Relaxed structures: F-43m CdS(110) on R-3m CuAlO2(01-12)

2 cells of CdS(110) on 3 of CuAlO2(01-12), with [001] along [01-1-1]; the film is strained by +2.6% and +0.3% in the plane and −1.3% along its normal. The learned potential PET-MAD placed the film on the substrate, for up to three pairs of terminations. DFT then relaxed up to 6 Å on each side of the interface, with the rest of the substrate held and the rest of the film rigid, and the same atoms of each slab alone.

The strained slab of F-43m CdS(110) alone (22 Cd and 22 S atoms), relaxed in r2SCAN+rVV10:
44
Lattice="0 5.8806 0 -8.5029 0 0 0 0 34.56" pbc="T T F"
S -6.359 1.48 6.953
S -2.107 1.479 6.953
Cd -8.485 0.386 7.568
Cd -4.235 0.386 7.568
Cd -6.361 2.924 9.011
Cd -2.11 2.924 9.009
S -8.486 4.331 9.153
S -4.235 4.331 9.153
S -6.363 1.404 11.119
S -2.111 1.405 11.118
Cd -8.491 5.867 11.203
Cd -4.238 5.867 11.204
Cd -6.367 2.883 13.189
Cd -2.115 2.883 13.189
S -8.492 4.304 13.189
S -4.241 4.304 13.189
S -6.367 1.364 15.234
S -2.115 1.364 15.234
Cd -8.492 5.823 15.234
Cd -4.241 5.823 15.234
Cd -6.367 2.883 17.279
Cd -2.115 2.883 17.279
S -8.492 4.304 17.279
S -4.241 4.304 17.279
S -6.367 1.364 19.324
S -2.115 1.364 19.324
Cd -8.492 5.823 19.324
Cd -4.241 5.823 19.324
Cd -6.367 2.883 21.369
Cd -2.115 2.883 21.369
S -8.492 4.304 21.369
S -4.241 4.304 21.369
S -6.362 1.405 23.442
S -2.111 1.405 23.442
Cd -8.489 5.866 23.355
Cd -4.237 5.866 23.355
S -8.486 4.332 25.407
S -4.235 4.332 25.407
Cd -6.361 2.925 25.55
Cd -2.109 2.925 25.55
Cd -8.485 0.39 26.991
Cd -4.234 0.39 26.991
S -6.358 1.485 27.607
S -2.107 1.485 27.607
